Relaxed point defects in Mg3Ir (P63cm)

Each is one defect in a periodic cell, named by the atoms that it adds and removes. Nearby atoms may have rearranged, and its site needn't be the most stable one. Unless it was free, the lattice is the bulk crystal's, which may come from another functional.

One interstitial H atom (HIr6Mg18), relaxed in r2SCAN with the lattice free:
25
Lattice="7.8817 0.0189 -0.0115 3.9245 -6.8227 -0.0284 0.0122 -0.0275 -8.1992" pbc="T T T"
Mg 7.826 -0.031 -8.175
Ir 5.138 -4.61 -7.677
Ir 5.243 -0.056 -7.652
Ir 9.128 -2.281 -7.633
Mg 7.802 -4.594 -7.458
Mg 3.882 -2.31 -7.234
Mg 10.564 -4.877 -6.285
Mg 6.729 -2.033 -6.263
Mg 2.195 -0.027 -6.302
Mg 5.27 -4.273 -4.966
Mg 4.947 -0.095 -4.952
Mg 9.325 -2.528 -4.933
H 7.023 -5.753 -4.769
Mg 7.841 -0.018 -4.104
Ir 6.483 -6.802 -3.613
Ir 10.502 -4.594 -3.571
Ir 6.497 -2.227 -3.557
Mg 7.845 -4.513 -3.193
Mg 3.862 -2.281 -3.135
Mg 9.502 -6.791 -2.182
Mg 5.031 -4.902 -2.169
Mg 8.906 -1.956 -2.138
Mg 2.47 -4.271 -0.865
Mg 6.28 -2.498 -0.86
Mg 2.872 -0.091 -0.865
